Relaxed structures from a DFT study of bis(N,N'-diisopropylacetamidinato)iron adsorbed on α-cristobalite SiO2(101) with 4.9 single silanols per nm²

They can include metastable forms and reference structures, such as a clean host or a free molecule. Learned potentials proposed many of the starting structures, and made any amorphous part.

A slab (C16FeH50N4O64Si32, net moment 4 μB), relaxed in r2SCAN+rVV10 with the first 40 atoms held:
167
Lattice="12.8567 0 0 -2.0524 12.6918 0 0 0 32" pbc="T T F"
H 7.08 2.814 5
H 3.353 5.987 5
H -0.375 9.16 5
H 8.755 12.333 5
H 1.73 0.184 5.474
H 10.859 3.357 5.474
H 7.132 6.53 5.474
H 3.405 9.703 5.474
O 5.86 1.102 6.332
O 2.133 4.275 6.332
O 11.262 7.448 6.332
O 7.535 10.621 6.332
Si 6.589 2.542 6.355
Si 2.862 5.715 6.355
Si -0.866 8.888 6.355
Si 8.264 12.061 6.355
Si 2.254 0.294 6.843
O 9.267 0.518 6.773
Si 11.383 3.467 6.843
O 5.539 3.691 6.773
Si 7.656 6.64 6.843
O 1.812 6.864 6.773
Si 3.929 9.813 6.843
O 10.941 10.037 6.773
O 0 2.816 6.898
O 9.129 5.989 6.898
O 5.402 9.162 6.898
O 1.675 12.335 6.898
Si 5.232 0.017 7.345
O 2.383 1.84 7.29
Si 1.505 3.19 7.345
O 11.512 5.013 7.29
Si 10.634 6.363 7.345
O 7.785 8.186 7.29
Si 6.907 9.536 7.345
O 4.058 11.358 7.29
O 7.806 2.577 7.414
O 4.078 5.75 7.414
O 0.351 8.923 7.414
O 9.48 12.096 7.414
Si 1.647 8.066 7.845
Si 9.104 1.72 7.857
O 10.41 2.671 7.866
Si 5.375 4.892 7.85
O 6.681 5.843 7.865
O 2.953 9.017 7.864
Si 10.781 11.236 7.857
O -0.775 12.195 7.863
O 5.256 0.671 8.814
O 1.512 3.812 8.837
O 10.716 6.981 8.824
O 6.926 10.176 8.831
O 5.155 4.325 9.348
O 1.415 7.489 9.331
O 8.898 1.178 9.368
O 10.614 10.659 9.359
O 9.236 5.33 10.246
O 5.509 8.488 10.225
O 1.768 11.668 10.217
Si 4.594 0.398 10.251
O 0.104 2.155 10.313
Si 0.879 3.578 10.302
Si 10.049 6.734 10.262
Si 6.295 9.901 10.292
O 9.038 7.957 10.534
O 3.568 1.593 10.607
O -0.134 4.781 10.663
O 5.293 11.105 10.687
Si 1.965 7.686 10.838
Si 9.385 1.362 10.904
Si 5.669 4.505 10.871
Si 11.089 10.85 10.899
O 7.146 3.882 11.036
O 3.432 7.032 10.964
O 10.852 0.729 11.105
O 2.106 9.248 11.225
O -0.284 10.263 11.151
O 9.501 2.916 11.341
O 5.785 6.057 11.306
Si 4.952 7.449 11.336
O -1.684 12.413 11.292
O 5.763 0.418 11.361
Si 12.391 1.098 11.406
O 2.064 3.596 11.406
Si 8.672 4.301 11.367
O 11.187 6.743 11.408
O 7.472 9.868 11.402
Si 1.272 10.623 11.361
Si 8.803 9.012 11.734
Si 3.371 2.715 11.758
O 4.652 3.703 11.846
Si -0.322 5.93 11.798
O 0.944 6.931 11.835
O 10.054 10.038 11.844
Si 5.021 12.264 11.785
O 8.348 0.568 11.864
O 8.865 4.964 12.842
O 5.126 8.194 12.755
O 1.538 11.303 12.823
O 12.505 1.723 12.903
H 8.769 5.925 12.924
O 8.651 8.088 13.062
H 2.466 11.29 13.111
H 3.31 1.057 13.249
H 0.533 1.946 13.217
O 3.078 1.991 13.189
H 3.387 6.034 13.208
O 4.587 11.659 13.224
O -0.445 5.302 13.286
H 7.581 11.258 13.322
H 11.659 4.723 13.438
H 5.141 7.667 13.588
H 8.037 8.248 13.797
H 5.188 11.156 13.807
H 8.746 12.373 14.03
C 3.109 6.164 14.252
C 8.059 11.556 14.255
H 2.246 5.521 14.432
H 2.793 7.2 14.395
H 6.74 4.554 14.587
H 8.642 10.713 14.63
H 4.674 4.855 14.833
H 8.545 0.158 14.858
C 4.253 5.801 15.188
N 5.303 6.834 15.181
H 9.729 8.898 15.184
C 7.033 11.993 15.285
C 7.008 5.057 15.518
C 6.561 6.489 15.457
N 6.09 10.898 15.539
H 8.082 4.966 15.648
H 1.85 10.02 15.619
H 9.246 6.572 15.748
N 7.376 7.537 15.662
Fe 5.826 8.845 15.791
H 7 0.555 16.035
H 2.204 8.388 16.187
C 9.496 8.631 16.214
C 4.962 11.103 16.241
H 3.355 12.505 16.203
H 6.505 4.531 16.331
C 8.688 7.346 16.291
H 10.466 0.574 16.363
C 1.989 9.407 16.512
C 4.392 12.461 16.538
H 3.049 4.742 16.644
C 3.736 5.59 16.611
N 4.368 9.976 16.608
C 7.721 12.447 16.571
H 8.94 9.45 16.677
H 10.438 8.512 16.751
H 3.197 6.476 16.949
H 8.288 11.621 17.004
H 1.052 9.397 17.073
H 9.054 0.097 17.317
H 4.552 5.404 17.313
C 3.132 9.94 17.371
H 4.4 12.659 17.612
H 2.869 10.953 17.695
H 7.955 5.997 17.845
C 8.524 6.922 17.75
H 9.498 6.773 18.222
H 7.991 7.704 18.298
H 3.669 8.088 18.346
C 3.342 9.093 18.622
H 2.417 9.009 19.196
H 4.11 9.531 19.261

A slab (C16FeH50N4O64Si32, net moment 4 μB), relaxed in r2SCAN+rVV10 with the first 40 atoms held:
167
Lattice="12.8567 0 0 -2.0524 12.6918 0 0 0 32" pbc="T T F"
H 7.08 2.814 5
H 3.353 5.987 5
H -0.375 9.16 5
H 8.755 12.333 5
H 1.73 0.184 5.474
H 10.859 3.357 5.474
H 7.132 6.53 5.474
H 3.405 9.703 5.474
O 5.86 1.102 6.332
O 2.133 4.275 6.332
O 11.262 7.448 6.332
O 7.535 10.621 6.332
Si 6.589 2.542 6.355
Si 2.862 5.715 6.355
Si -0.866 8.888 6.355
Si 8.264 12.061 6.355
Si 2.254 0.294 6.843
O 9.267 0.518 6.773
Si 11.383 3.467 6.843
O 5.539 3.691 6.773
Si 7.656 6.64 6.843
O 1.812 6.864 6.773
Si 3.929 9.813 6.843
O 10.941 10.037 6.773
O 0 2.816 6.898
O 9.129 5.989 6.898
O 5.402 9.162 6.898
O 1.675 12.335 6.898
Si 5.232 0.017 7.345
O 2.383 1.84 7.29
Si 1.505 3.19 7.345
O 11.512 5.013 7.29
Si 10.634 6.363 7.345
O 7.785 8.186 7.29
Si 6.907 9.536 7.345
O 4.058 11.358 7.29
O 7.806 2.577 7.414
O 4.078 5.75 7.414
O 0.351 8.923 7.414
O 9.48 12.096 7.414
Si 5.372 4.89 7.846
Si 1.65 8.063 7.85
Si 9.107 1.722 7.857
O 10.41 2.675 7.864
O 6.679 5.841 7.866
O 2.953 9.019 7.864
Si 10.782 11.238 7.852
O -0.775 12.195 7.864
O 5.255 0.662 8.82
O 1.536 3.847 8.814
O 10.69 6.989 8.829
O 6.9 10.159 8.84
O 5.128 4.291 9.324
O 1.447 7.471 9.336
O 8.935 1.191 9.378
O 10.599 10.664 9.353
O 0.128 2.143 10.214
O 9.203 5.338 10.217
Si 4.613 0.397 10.272
Si 0.88 3.58 10.254
Si 10.028 6.734 10.271
O 5.498 8.508 10.322
Si 6.278 9.927 10.314
O 1.801 11.66 10.25
O 3.573 1.585 10.623
O -0.164 4.754 10.611
O 9.015 7.949 10.589
O 5.29 11.143 10.699
Si 5.659 4.482 10.838
Si 9.411 1.395 10.914
Si 1.952 7.66 10.863
Si -1.756 10.856 10.882
O 7.131 3.835 10.976
O 3.417 7.015 11.059
O -0.28 10.256 11.107
O 10.892 0.799 11.157
O 5.809 6.043 11.213
O 2.093 9.223 11.236
Si 8.632 4.311 11.326
O -1.663 12.421 11.277
O 5.785 0.442 11.379
Si 12.454 1.128 11.364
O 9.508 2.953 11.353
O 2.048 3.607 11.371
O 11.167 6.72 11.416
Si 4.948 7.404 11.381
O 7.479 9.927 11.405
Si 1.273 10.605 11.37
Si 3.353 2.733 11.744
Si 8.799 9.055 11.748
O 4.646 3.7 11.832
Si -0.353 5.874 11.775
O 0.899 6.897 11.82
O 10.063 10.062 11.837
Si 5.048 12.295 11.824
O 8.385 0.596 11.873
O 8.728 5.124 12.738
O -0.148 1.827 12.821
O 1.48 11.252 12.848
O 5.058 7.963 12.897
H 0.776 1.834 13.118
O 2.956 2.06 13.174
H -0.454 4.189 13.219
O -0.541 5.149 13.213
H 8.754 7.375 13.209
H 5.934 8.174 13.236
O 8.52 8.312 13.169
H 2.378 11.224 13.206
H 8.089 11.634 13.159
O 4.696 11.676 13.264
H 3.451 1.29 13.475
H 8.865 4.613 13.542
H 5.318 11.661 14.05
H 10.464 1.865 14.057
H 9.31 12.536 14.059
C 8.501 11.815 14.154
H 8.908 10.867 14.508
H 6.904 9.665 14.601
H 4.877 0.241 14.804
H 8.476 3.199 14.763
H 10.016 4.103 15.044
H 4.438 9.702 14.952
C 7.406 12.304 15.046
C 10.198 1.946 15.118
H 3.154 0.266 15.286
C 9.414 3.235 15.328
N 6.36 11.526 15.425
N 9.337 0.84 15.503
H 5.159 2.677 15.459
C 6.497 10.072 15.537
C 4.176 0.107 15.636
H 12.104 2.821 15.674
H 12.065 1.057 15.797
C 5.114 9.483 15.778
C 11.481 1.966 15.947
H 3.45 2.764 15.909
H 5.167 8.399 15.891
H 2.208 11.762 15.967
C 4.449 2.521 16.277
H 9.142 3.344 16.382
H 8.434 10.122 16.547
Fe 7.744 0.331 16.656
C 7.438 9.695 16.679
H 4.695 9.907 16.696
C 4.531 1.073 16.758
H 7.543 8.61 16.754
H 11.233 2.041 17.008
H 4.704 3.218 17.078
N 5.865 0.76 17.227
H 3.805 0.932 17.572
H 7.032 10.071 17.622
C 6.271 0.97 18.478
N 7.587 0.81 18.613
H 10.144 0.21 18.954
H 9.917 1.942 19.224
H 4.756 2.225 19.325
C 5.334 1.34 19.592
C 9.753 0.953 19.655
H 4.622 0.531 19.767
C 8.268 0.711 19.887
H 6.344 11.25 19.87
H 5.866 1.537 20.518
C 5.982 12.038 20.535
H 10.314 0.879 20.587
H 7.904 1.49 20.573
H 4.919 11.864 20.713
H 6.508 11.957 21.488

A slab (C16FeH50N4O64Si32, net moment 4 μB), relaxed in r2SCAN+rVV10 with the first 40 atoms held:
167
Lattice="12.8567 0 0 -2.0524 12.6918 0 0 0 32" pbc="T T F"
H 7.08 2.814 5
H 3.353 5.987 5
H -0.375 9.16 5
H 8.755 12.333 5
H 1.73 0.184 5.474
H 10.859 3.357 5.474
H 7.132 6.53 5.474
H 3.405 9.703 5.474
O 5.86 1.102 6.332
O 2.133 4.275 6.332
O 11.262 7.448 6.332
O 7.535 10.621 6.332
Si 6.589 2.542 6.355
Si 2.862 5.715 6.355
Si -0.866 8.888 6.355
Si 8.264 12.061 6.355
Si 2.254 0.294 6.843
O 9.267 0.518 6.773
Si 11.383 3.467 6.843
O 5.539 3.691 6.773
Si 7.656 6.64 6.843
O 1.812 6.864 6.773
Si 3.929 9.813 6.843
O 10.941 10.037 6.773
O 0 2.816 6.898
O 9.129 5.989 6.898
O 5.402 9.162 6.898
O 1.675 12.335 6.898
Si 5.232 0.017 7.345
O 2.383 1.84 7.29
Si 1.505 3.19 7.345
O 11.512 5.013 7.29
Si 10.634 6.363 7.345
O 7.785 8.186 7.29
Si 6.907 9.536 7.345
O 4.058 11.358 7.29
O 7.806 2.577 7.414
O 4.078 5.75 7.414
O 0.351 8.923 7.414
O 9.48 12.096 7.414
Si 9.107 1.72 7.85
Si 10.779 11.238 7.85
O 10.407 2.677 7.863
Si 5.378 4.891 7.852
O 6.679 5.848 7.863
Si 1.648 8.063 7.852
O 2.953 9.017 7.865
O -0.775 12.192 7.865
O 5.256 0.661 8.822
O 1.534 3.839 8.819
O 10.678 7.016 8.816
O 6.89 10.155 8.842
O 5.193 4.304 9.346
O 1.435 7.483 9.345
O 10.568 10.664 9.344
O 8.941 1.144 9.35
O 0.093 2.161 10.226
O 9.188 5.367 10.202
Si 9.99 6.774 10.246
O 1.777 11.663 10.223
Si 4.601 0.397 10.269
Si 0.869 3.584 10.259
O 5.469 8.535 10.347
Si 6.26 9.948 10.318
O 3.564 1.592 10.613
O -0.161 4.779 10.599
O 8.984 7.989 10.572
O 5.273 11.171 10.686
Si 9.417 1.383 10.878
Si 5.669 4.518 10.88
Si 1.929 7.672 10.876
Si 11.077 10.865 10.868
O 7.151 3.919 11.122
O 3.391 7.03 11.08
O -0.308 10.24 11.059
O 10.884 0.768 11.158
O 9.548 2.958 11.224
O -1.652 12.429 11.249
Si 8.692 4.322 11.341
O 5.781 6.081 11.251
O 2.062 9.234 11.26
Si 1.234 10.616 11.341
O 5.753 0.431 11.396
Si 12.442 1.123 11.369
O 2.03 3.603 11.385
O 11.138 6.767 11.386
Si 4.916 7.439 11.412
O 7.455 9.957 11.414
Si 3.348 2.732 11.744
Si -0.397 5.906 11.74
Si 8.775 9.086 11.748
O 8.354 0.65 11.845
O 4.628 3.716 11.825
O 0.874 6.898 11.834
O 10.041 10.091 11.84
Si 5.044 12.313 11.822
O -0.157 1.803 12.832
O 8.936 5.009 12.806
O 1.394 11.305 12.805
O 4.998 8.003 12.926
H 0.765 1.786 13.133
H 9.859 5.016 13.101
O 2.973 2.043 13.174
O -0.765 5.178 13.155
H 8.711 7.385 13.198
O 8.513 8.327 13.161
H -0.372 4.313 13.317
H 5.853 8.286 13.266
H 2.23 11.164 13.266
O 4.784 11.673 13.272
H 3.404 1.213 13.406
H 6.875 2.768 13.587
H 9.644 2.196 13.793
H 10.445 0.626 13.937
H 5.361 11.911 14.056
H 7.828 11.205 14.228
H 6.474 4.341 14.295
C 9.939 1.412 14.491
C 6.609 3.279 14.515
H 5.857 9.778 14.824
H 5.655 2.872 14.862
H 3.105 10.327 15.03
H 4.245 0.104 15.072
C 8.747 0.886 15.228
H 10.653 1.855 15.189
H 8.623 3.5 15.219
H 1.428 9.762 15.232
H 7.391 9.045 15.349
C 7.424 11.208 15.254
H 0.545 12.144 15.258
N 6.419 12.262 15.387
C 6.711 9.884 15.496
C 7.682 3.066 15.579
N 7.839 1.642 15.814
C 2.322 10.095 15.761
C 1.44 12.462 15.797
H 9.132 12.299 16.066
H 9.277 10.541 16.152
C 8.578 11.376 16.238
H 3.249 0.624 16.431
H 2.694 9.272 16.373
H 6.326 9.858 16.52
C 2.04 11.324 16.622
H 7.136 4.813 16.736
Fe 7.026 0.061 16.764
C 7.305 3.745 16.889
N 3.277 11.787 17.21
H 6.388 3.302 17.286
H 8.186 11.396 17.259
H 1.32 11.046 17.401
H 8.092 3.618 17.634
C 3.516 11.909 18.512
N 4.656 12.56 18.748
H 9.088 0.928 19.222
H 2.361 10.334 19.392
H 6.764 11.089 19.56
C 2.591 11.385 19.573
H 1.646 11.933 19.55
H 7.838 2.021 19.823
C 8.354 1.08 20.019
C 5.316 12.613 20.037
C 6.029 11.295 20.342
H 5.324 10.462 20.365
H 3.019 11.484 20.566
H 6.635 0.116 20.833
H 8.885 1.16 20.969
H 6.546 11.336 21.303

A slab (C16FeH50N4O64Si32, net moment 4 μB), relaxed in r2SCAN+rVV10 with the first 40 atoms held:
167
Lattice="12.8567 0 0 -2.0524 12.6918 0 0 0 32" pbc="T T F"
H 7.08 2.814 5
H 3.353 5.987 5
H -0.375 9.16 5
H 8.755 12.333 5
H 1.73 0.184 5.474
H 10.859 3.357 5.474
H 7.132 6.53 5.474
H 3.405 9.703 5.474
O 5.86 1.102 6.332
O 2.133 4.275 6.332
O 11.262 7.448 6.332
O 7.535 10.621 6.332
Si 6.589 2.542 6.355
Si 2.862 5.715 6.355
Si -0.866 8.888 6.355
Si 8.264 12.061 6.355
Si 2.254 0.294 6.843
O 9.267 0.518 6.773
Si 11.383 3.467 6.843
O 5.539 3.691 6.773
Si 7.656 6.64 6.843
O 1.812 6.864 6.773
Si 3.929 9.813 6.843
O 10.941 10.037 6.773
O 0 2.816 6.898
O 9.129 5.989 6.898
O 5.402 9.162 6.898
O 1.675 12.335 6.898
Si 5.232 0.017 7.345
O 2.383 1.84 7.29
Si 1.505 3.19 7.345
O 11.512 5.013 7.29
Si 10.634 6.363 7.345
O 7.785 8.186 7.29
Si 6.907 9.536 7.345
O 4.058 11.358 7.29
O 7.806 2.577 7.414
O 4.078 5.75 7.414
O 0.351 8.923 7.414
O 9.48 12.096 7.414
Si 5.371 4.89 7.847
Si 1.649 8.064 7.85
Si 9.106 1.722 7.858
O 10.41 2.674 7.864
O 6.679 5.841 7.866
O 2.953 9.018 7.864
Si 10.783 11.238 7.853
O -0.775 12.196 7.864
O 5.264 0.664 8.818
O 1.532 3.849 8.813
O 10.693 6.986 8.829
O 6.893 10.156 8.844
O 5.123 4.288 9.324
O 1.438 7.481 9.338
O 8.935 1.194 9.382
O 10.61 10.665 9.354
O 0.119 2.143 10.212
O 9.192 5.335 10.208
O 1.81 11.652 10.238
Si 4.616 0.393 10.264
Si 0.872 3.581 10.251
Si 10.022 6.729 10.267
O 5.497 8.501 10.329
Si 6.277 9.921 10.321
O 3.566 1.576 10.599
O -0.17 4.756 10.607
O 9.01 7.947 10.577
O 5.289 11.134 10.721
Si 5.646 4.473 10.841
Si 9.405 1.4 10.92
Si 1.942 7.663 10.866
Si -1.753 10.86 10.887
O 7.121 3.831 10.98
O 3.405 7.012 11.05
O -0.273 10.274 11.13
O 10.885 0.805 11.168
O 5.792 6.032 11.222
Si 8.621 4.315 11.324
O 2.089 9.224 11.253
O -1.673 12.425 11.281
O 5.783 0.444 11.375
Si 12.448 1.134 11.368
O 9.499 2.958 11.36
O 2.044 3.606 11.363
O 11.155 6.713 11.417
Si 4.935 7.397 11.381
O 7.481 9.919 11.409
Si 1.284 10.615 11.376
Si 3.34 2.715 11.726
Si 8.803 9.046 11.744
O 4.634 3.681 11.831
Si -0.361 5.872 11.775
O 0.887 6.9 11.82
O 10.067 10.055 11.832
Si 5.041 12.297 11.834
O 8.381 0.596 11.877
O 8.714 5.141 12.729
O -0.144 1.839 12.82
O 1.52 11.289 12.841
O 5.028 7.952 12.898
H 0.783 1.844 13.109
O 2.925 2.011 13.139
H 8.21 11.737 13.119
H -0.466 4.182 13.214
O -0.541 5.143 13.211
H 8.751 7.349 13.183
O 8.541 8.292 13.162
H 2.426 11.254 13.181
H 5.899 8.163 13.251
O 4.667 11.703 13.28
H 3.366 1.191 13.385
H 8.856 4.633 13.534
H 10.582 1.691 14.077
H 5.299 11.624 14.053
C 8.535 11.697 14.162
H 9.424 12.319 14.252
H 8.797 10.664 14.381
H 8.548 3.045 14.531
H 6.816 9.565 14.493
H 5.785 2.149 14.613
H 10.056 3.963 14.918
H 4.364 9.677 14.937
H 4.454 3.263 14.958
C 7.414 12.181 15.025
C 10.217 1.813 15.103
C 9.424 3.111 15.184
H 4.314 0.181 15.301
N 9.319 0.727 15.447
C 5.309 2.748 15.396
N 6.37 11.405 15.408
C 6.456 9.947 15.459
H 2.964 1.277 15.693
H 6.032 3.49 15.739
C 5.06 9.402 15.729
H 12.066 2.708 15.805
H 5.073 8.314 15.802
H 12.007 0.949 15.989
C 11.416 1.864 16.048
C 3.866 0.802 16.083
H 9.053 3.264 16.202
H 8.423 9.886 16.41
C 4.883 1.846 16.548
C 7.42 9.478 16.547
Fe 7.735 0.231 16.616
H 7.496 8.388 16.552
H 4.691 9.811 16.675
H 3.581 0.136 16.9
N 6.06 1.198 17.087
H 11.068 1.977 17.078
H 4.412 2.472 17.317
H 7.052 9.803 17.523
C 6.206 0.862 18.369
N 7.323 0.168 18.581
H 7.584 11.658 19.081
H 4.217 0.934 19.154
C 5.222 1.253 19.434
H 5.196 2.34 19.542
H 5.419 10.32 19.475
H 9.728 0.64 19.636
C 5.731 12.415 19.881
C 7.253 12.351 19.858
C 5.132 11.054 20.232
H 4.041 11.098 20.255
H 5.469 0.815 20.396
H 7.49 0.446 20.655
H 7.645 12.007 20.817
H 5.485 10.704 21.205

A slab (H16O64Si32), relaxed in r2SCAN+rVV10 with the first 40 atoms held:
112
Lattice="12.8567 0 0 -2.0524 12.6918 0 0 0 25" pbc="T T F"
H 7.08 2.814 5
H 3.353 5.987 5
H -0.375 9.16 5
H 8.755 12.333 5
H 1.73 0.184 5.474
H 10.859 3.357 5.474
H 7.132 6.53 5.474
H 3.405 9.703 5.474
O 5.86 1.102 6.332
O 2.133 4.275 6.332
O 11.262 7.448 6.332
O 7.535 10.621 6.332
Si 6.589 2.542 6.355
Si 2.862 5.715 6.355
Si -0.866 8.888 6.355
Si 8.264 12.061 6.355
Si 2.254 0.294 6.843
O 9.267 0.518 6.773
Si 11.383 3.467 6.843
O 5.539 3.691 6.773
Si 7.656 6.64 6.843
O 1.812 6.864 6.773
Si 3.929 9.813 6.843
O 10.941 10.037 6.773
O 0 2.816 6.898
O 9.129 5.989 6.898
O 5.402 9.162 6.898
O 1.675 12.335 6.898
Si 5.232 0.017 7.345
O 2.383 1.84 7.29
Si 1.505 3.19 7.345
O 11.512 5.013 7.29
Si 10.634 6.363 7.345
O 7.785 8.186 7.29
Si 6.907 9.536 7.345
O 4.058 11.358 7.29
O 7.806 2.577 7.414
O 4.078 5.75 7.414
O 0.351 8.923 7.414
O 9.48 12.096 7.414
Si 1.65 8.066 7.846
Si 9.104 1.719 7.854
O 10.407 2.674 7.864
Si 5.375 4.891 7.851
O 6.678 5.847 7.865
O 2.956 9.018 7.865
Si 10.781 11.237 7.854
O -0.774 12.194 7.863
O 5.27 0.67 8.817
O 1.51 3.831 8.826
O 10.669 6.99 8.829
O 6.929 10.154 8.837
O 5.156 4.323 9.347
O 1.447 7.492 9.34
O 8.906 1.153 9.354
O 10.605 10.657 9.352
O 1.794 11.668 10.211
Si 4.602 0.407 10.255
O 0.085 2.18 10.281
Si 0.866 3.599 10.287
O 9.185 5.368 10.278
Si 10.016 6.76 10.281
O 5.527 8.501 10.328
Si 6.299 9.926 10.298
O 3.566 1.592 10.598
O -0.14 4.809 10.642
O 9.019 7.993 10.597
O 5.275 11.127 10.633
Si 9.403 1.356 10.884
Si 5.665 4.482 10.874
Si 1.952 7.696 10.862
Si -1.75 10.877 10.879
O 7.14 3.863 11.041
O 10.869 0.724 11.091
O 3.416 7.037 11.059
O -0.274 10.266 11.107
O 2.113 9.258 11.243
O -1.647 12.442 11.243
O 9.517 2.918 11.278
O 5.782 6.042 11.304
O 5.762 0.431 11.383
Si 12.406 1.115 11.386
O 2.055 3.609 11.383
Si 8.666 4.285 11.372
O 11.166 6.753 11.412
Si 4.948 7.42 11.375
O 7.467 9.953 11.417
Si 1.273 10.635 11.353
O 8.358 0.57 11.841
Si 3.347 2.714 11.75
O 4.637 3.69 11.839
Si -0.343 5.935 11.799
O 0.912 6.953 11.839
Si 8.805 9.099 11.76
O 10.076 10.088 11.846
Si 5.033 12.274 11.754
O 1.495 11.327 12.813
O 12.533 1.74 12.875
O 8.884 4.871 12.87
O 5.147 8.111 12.852
H 8.79 5.817 13.029
H 2.403 11.312 13.147
H 0.561 1.92 13.213
O 3.007 1.994 13.167
O 8.582 8.33 13.18
O 4.667 11.578 13.183
H 3.293 1.082 13.284
O -0.451 5.294 13.274
H 11.68 4.689 13.45
H 5.15 10.78 13.417
H 7.68 8.359 13.511
H 4.729 7.658 13.589

The free adsorbate (C16FeH34N4, net moment 4 μB), relaxed in r2SCAN+rVV10:
55
C16FeH34N4
Fe 0.058 0.03 -0.18
C -1.853 -1.853 -2.711
C -1.173 -2.683 -1.629
C -2.21 -3.289 -0.683
N -0.258 -1.833 -0.898
C 0.92 -2.237 -0.431
C 1.422 -3.646 -0.572
N 1.598 -1.243 0.141
C 2.813 -1.414 0.909
C 2.5 -1.903 2.323
C 3.545 -0.08 0.948
H -2.385 -1.016 -2.251
H -2.571 -2.451 -3.275
H -1.117 -1.443 -3.403
H -0.627 -3.501 -2.118
H -2.916 -3.926 -1.222
H -1.732 -3.885 0.097
H -2.77 -2.487 -0.195
H 2.321 -3.818 0.014
H 0.658 -4.36 -0.26
H 1.652 -3.856 -1.62
H 3.474 -2.146 0.422
H 3.41 -2.011 2.918
H 1.843 -1.184 2.819
H 1.985 -2.866 2.302
H 2.905 0.677 1.41
H 4.468 -0.154 1.527
H 3.789 0.256 -0.061
C 1.38 2.204 -2.751
C 0.808 2.945 -1.55
C 1.912 3.685 -0.794
N 0.146 1.982 -0.697
C -0.81 2.278 0.182
C -1.328 3.663 0.446
N -1.249 1.199 0.824
C -2.255 1.23 1.865
C -3.643 0.966 1.281
C -1.903 0.181 2.913
H 1.894 2.889 -3.427
H 2.095 1.45 -2.411
H 0.589 1.693 -3.3
H 0.085 3.686 -1.924
H 1.509 4.226 0.064
H 2.646 2.966 -0.423
H 2.423 4.401 -1.442
H -2.416 3.665 0.504
H -0.95 4.024 1.406
H -1.014 4.363 -0.324
H -2.265 2.214 2.356
H -4.41 0.978 2.059
H -3.654 -0.014 0.798
H -3.902 1.711 0.527
H -1.858 -0.805 2.443
H -0.927 0.387 3.353
H -2.649 0.152 3.709
